Relaxed structures: Pnma NaMgF3(001) on Pbcn Rh2O3(010)

1 cell of NaMgF3(001) on 1 of Rh2O3(010), with [100] along [001]; the film is strained by −1.1% and −4.1% in the plane and +1.9% along its normal. The learned potential PET-MAD placed the film on the substrate, for up to three pairs of terminations. DFT then relaxed up to 6 Å on each side of the interface, with the rest of the substrate held and the rest of the film rigid, and the same atoms of each slab alone.

The interface (42 F, 14 Mg, 14 Na, 54 O and 36 Rh atoms), relaxed in r2SCAN+rVV10:
160
Lattice="5.3801 0 0 0 7.2436 0 0 0 56" pbc="T T F"
O 4.033 0.002 7.279
O 4.709 2.541 7.533
O 3.358 4.703 7.533
Rh 0.074 0.791 8.19
Rh 2.851 2.876 8.241
Rh 5.216 4.365 8.245
Rh 2.613 6.451 8.19
O 2.078 1.096 8.904
O 0.606 6.146 8.904
O 1.343 3.622 9.293
O 4.032 3.619 9.79
O 4.806 1.083 10.078
O 3.263 6.159 10.08
Rh 2.841 0.777 10.788
Rh 0.167 2.847 10.823
Rh 2.522 4.394 10.822
Rh 5.231 6.468 10.789
O 2.08 2.53 11.56
O 0.606 4.712 11.561
O 1.347 -0.001 11.845
O 4.035 0.001 12.371
O 4.769 2.525 12.667
O 3.301 4.718 12.667
Rh 0.164 0.773 13.413
Rh 2.854 2.849 13.411
Rh 5.216 4.395 13.411
Rh 2.526 6.47 13.413
O 2.079 1.097 14.157
O 0.611 6.147 14.157
O 1.345 3.622 14.444
O 4.035 3.622 14.968
O 4.769 1.097 15.255
O 3.301 6.147 15.255
Rh 2.854 0.773 15.999
Rh 0.164 2.849 16.002
Rh 2.526 4.395 16.002
Rh 5.216 6.47 15.999
O 2.079 2.525 16.746
O 0.611 4.718 16.746
O 1.345 0 17.033
O 4.035 0 17.556
O 4.769 2.525 17.844
O 3.301 4.718 17.844
Rh 0.164 0.773 18.59
Rh 2.854 2.849 18.588
Rh 5.216 4.395 18.588
Rh 2.526 6.47 18.59
O 2.079 1.097 19.334
O 0.611 6.147 19.334
O 1.345 3.622 19.621
O 4.035 3.622 20.145
O 4.769 1.097 20.432
O 3.301 6.147 20.432
Rh 2.854 0.773 21.176
Rh 0.164 2.849 21.178
Rh 2.526 4.395 21.178
Rh 5.216 6.47 21.176
O 2.079 2.525 21.922
O 0.611 4.718 21.922
O 1.345 0 22.21
O 4.035 0 22.733
O 4.769 2.525 23.02
O 3.301 4.718 23.02
Rh 0.164 0.773 23.767
Rh 2.854 2.849 23.764
Rh 5.216 4.395 23.764
Rh 2.526 6.47 23.767
O 2.079 1.097 24.511
O 0.611 6.147 24.511
O 1.345 3.623 24.791
O 4.03 3.625 25.323
O 4.771 1.097 25.607
O 3.306 6.152 25.612
Rh 2.865 0.779 26.352
Rh 0.159 2.85 26.353
Rh 2.529 4.402 26.362
Rh 5.213 6.471 26.357
O 2.086 2.534 27.096
O 0.595 4.715 27.108
O 1.353 7.235 27.402
O 4.063 0.016 27.896
O 4.765 2.525 28.186
O 3.297 4.73 28.194
Rh 0.245 0.761 28.916
Rh 2.797 2.852 28.917
Rh 5.247 4.369 28.918
Rh 2.553 6.512 28.91
O 2.091 1.098 29.643
O 0.688 6.146 29.705
O 1.289 3.547 29.96
F 3.943 3.501 30.598
F 3.563 6.231 30.694
F 5.023 1.137 30.941
Mg 0.138 2.916 31.587
Na 2.397 4.705 31.633
Mg 5.323 6.499 31.57
Na 2.948 1.051 31.721
F 0.211 4.728 32.242
F 1.64 2.507 32.729
F 1.521 6.928 32.719
F 4.335 2.52 33.192
F 4.263 6.938 33.202
F 2.896 4.716 33.772
Na 0.291 1.085 34.272
Mg 2.741 2.897 34.32
Mg 2.692 6.53 34.309
Na 5.122 4.714 34.389
F 2.534 1.093 34.897
F 1.139 3.285 35.422
F 1.12 6.144 35.422
F 3.828 3.286 35.922
F 3.813 6.15 35.917
F 5.227 1.093 36.454
Mg 0.031 2.903 37.021
Na 2.432 4.714 36.962
Mg 0.03 6.525 37.021
Na 3.01 1.093 37.081
F 0.215 4.714 37.589
F 1.626 2.52 38.108
F 1.626 6.908 38.108
F 4.316 2.521 38.622
F 4.316 6.908 38.62
F 2.905 4.714 39.14
Na 0.319 1.092 39.648
Mg 2.721 2.903 39.707
Mg 2.72 6.525 39.706
Na 5.121 4.714 39.766
F 2.536 1.092 40.274
F 1.125 3.287 40.793
F 1.125 6.141 40.794
F 3.814 3.285 41.307
F 3.815 6.143 41.306
F 5.227 1.093 41.825
Na 2.432 4.714 42.333
Mg 0.031 2.903 42.393
Mg 0.03 6.525 42.393
Na 3.01 1.093 42.452
F 0.215 4.714 42.96
F 1.626 2.52 43.48
F 1.626 6.908 43.479
F 4.298 2.521 43.996
F 4.298 6.909 43.995
F 2.885 4.716 44.545
Na 0.266 1.092 45.078
Mg 2.707 2.901 45.102
Na 5.085 4.714 45.091
Mg 2.707 6.53 45.102
F 2.501 1.093 45.694
F 1.036 3.231 46.082
F 1.036 6.199 46.084
F 3.839 3.206 46.713
F 3.839 6.228 46.714
F 5.092 1.095 47.841
Mg 0.142 2.989 47.759
Mg 0.141 6.443 47.76
Na 2.806 1.095 47.924
Na 2.813 4.718 48.184
F 5.078 4.715 48.506
F 1.769 2.848 48.705
F 1.766 6.587 48.708

The slab of Pbcn Rh2O3(010) alone (54 O and 36 Rh atoms), relaxed in r2SCAN+rVV10:
90
Lattice="5.3801 0 0 0 7.2436 0 0 0 35.84" pbc="T T F"
O 4.033 0.002 6.609
O 4.709 2.541 6.862
O 3.358 4.703 6.863
Rh 0.074 0.791 7.519
Rh 2.613 6.451 7.52
Rh 2.851 2.876 7.571
Rh 5.216 4.365 7.574
O 2.078 1.096 8.234
O 0.606 6.146 8.234
O 1.343 3.622 8.623
O 4.032 3.619 9.12
O 4.806 1.083 9.408
O 3.263 6.159 9.41
Rh 2.841 0.777 10.118
Rh 5.231 6.468 10.119
Rh 0.167 2.847 10.153
Rh 2.522 4.394 10.152
O 2.08 2.53 10.89
O 0.606 4.712 10.891
O 1.347 -0.001 11.175
O 4.035 0.001 11.701
O 4.769 2.525 11.997
O 3.301 4.718 11.997
Rh 0.164 0.773 12.743
Rh 2.854 2.849 12.741
Rh 5.216 4.395 12.741
Rh 2.526 6.47 12.743
O 2.079 1.097 13.487
O 0.611 6.147 13.487
O 1.345 3.622 13.774
O 4.035 3.622 14.298
O 4.769 1.097 14.585
O 3.301 6.147 14.585
Rh 2.854 0.773 15.329
Rh 0.164 2.849 15.332
Rh 2.526 4.395 15.332
Rh 5.216 6.47 15.329
O 2.079 2.525 16.076
O 0.611 4.718 16.076
O 1.345 0 16.363
O 4.035 0 16.886
O 4.769 2.525 17.174
O 3.301 4.718 17.174
Rh 0.164 0.773 17.92
Rh 2.854 2.849 17.917
Rh 5.216 4.395 17.917
Rh 2.526 6.47 17.92
O 2.079 1.097 18.664
O 0.611 6.147 18.664
O 1.345 3.622 18.951
O 4.035 3.622 19.475
O 4.769 1.097 19.762
O 3.301 6.147 19.762
Rh 2.854 0.773 20.506
Rh 0.164 2.849 20.508
Rh 2.526 4.395 20.508
Rh 5.216 6.47 20.506
O 2.079 2.525 21.252
O 0.611 4.718 21.252
O 1.345 0 21.54
O 4.035 0 22.063
O 4.769 2.525 22.35
O 3.301 4.718 22.35
Rh 0.164 0.773 23.097
Rh 2.854 2.849 23.094
Rh 5.216 4.395 23.094
Rh 2.526 6.47 23.097
O 2.079 1.097 23.841
O 0.611 6.147 23.841
O 1.345 3.622 24.127
O 4.035 3.622 24.661
O 4.767 1.097 24.939
O 3.303 6.147 24.939
Rh 2.863 0.773 25.68
Rh 0.148 2.847 25.706
Rh 2.542 4.397 25.705
Rh 5.208 6.471 25.68
O 2.117 2.531 26.411
O 0.573 4.713 26.411
O 1.345 0.001 26.715
O 4.035 0 27.213
O 4.766 2.529 27.569
O 3.304 4.716 27.569
Rh 0.18 0.746 28.244
Rh 2.509 6.499 28.244
Rh 2.755 2.814 28.286
Rh 5.315 4.431 28.286
O 2.032 1.085 28.986
O 0.658 6.159 28.986
O 1.345 3.623 29.198

The strained slab of Pnma NaMgF3(001) alone (42 F, 14 Mg and 14 Na atoms), relaxed in r2SCAN+rVV10:
70
Lattice="5.3801 0 0 0 7.2436 0 0 0 32" pbc="T T F"
F 3.674 2.957 7.008
F 3.671 6.46 7.009
F 0.36 1.088 7.197
Na 2.627 1.088 7.5
Na 2.629 4.707 7.772
Mg 5.303 2.815 7.939
F 0.349 4.711 7.88
Mg 5.302 6.605 7.938
F 1.601 2.592 8.992
F 1.597 6.832 8.995
F 4.413 2.576 9.625
F 4.409 6.851 9.623
F 2.939 4.712 10.005
Na 0.353 1.089 10.613
Mg 2.735 2.903 10.596
Na 5.168 4.712 10.644
Mg 2.734 6.522 10.595
F 2.554 1.091 11.164
F 1.146 3.286 11.712
F 1.145 6.139 11.712
F 3.818 3.288 12.223
F 3.818 6.137 12.222
F 5.228 1.091 12.749
Mg 0.032 2.902 13.316
Na 2.432 4.713 13.256
Mg 0.031 6.524 13.316
Na 3.01 1.091 13.375
F 0.215 4.713 13.883
F 1.626 2.519 14.403
F 1.626 6.907 14.403
F 4.317 2.519 14.916
F 4.316 6.907 14.914
F 2.905 4.713 15.435
Na 0.32 1.091 15.942
Mg 2.721 2.902 16.002
Mg 2.721 6.524 16.001
Na 5.122 4.713 16.061
F 2.537 1.091 16.569
F 1.126 3.285 17.088
F 1.126 6.14 17.089
F 3.815 3.283 17.602
F 3.816 6.142 17.601
F 5.228 1.091 18.12
Na 2.432 4.713 18.628
Na 3.01 1.091 18.747
Mg 0.032 2.902 18.687
Mg 0.031 6.524 18.687
F 0.215 4.713 19.255
F 1.626 2.519 19.774
F 1.626 6.907 19.774
F 4.299 2.52 20.291
F 4.298 6.907 20.29
F 2.886 4.715 20.84
Na 0.266 1.091 21.373
Mg 2.708 2.9 21.397
Na 5.086 4.712 21.385
Mg 2.707 6.528 21.397
F 2.502 1.092 21.988
F 1.037 3.229 22.377
F 1.036 6.198 22.379
F 3.839 3.205 23.008
F 3.84 6.226 23.008
F 5.093 1.093 24.136
Mg 0.143 2.988 24.054
Mg 0.142 6.442 24.055
Na 2.806 1.093 24.219
Na 2.813 4.717 24.479
F 5.079 4.714 24.8
F 1.77 2.847 25
F 1.766 6.586 25.003
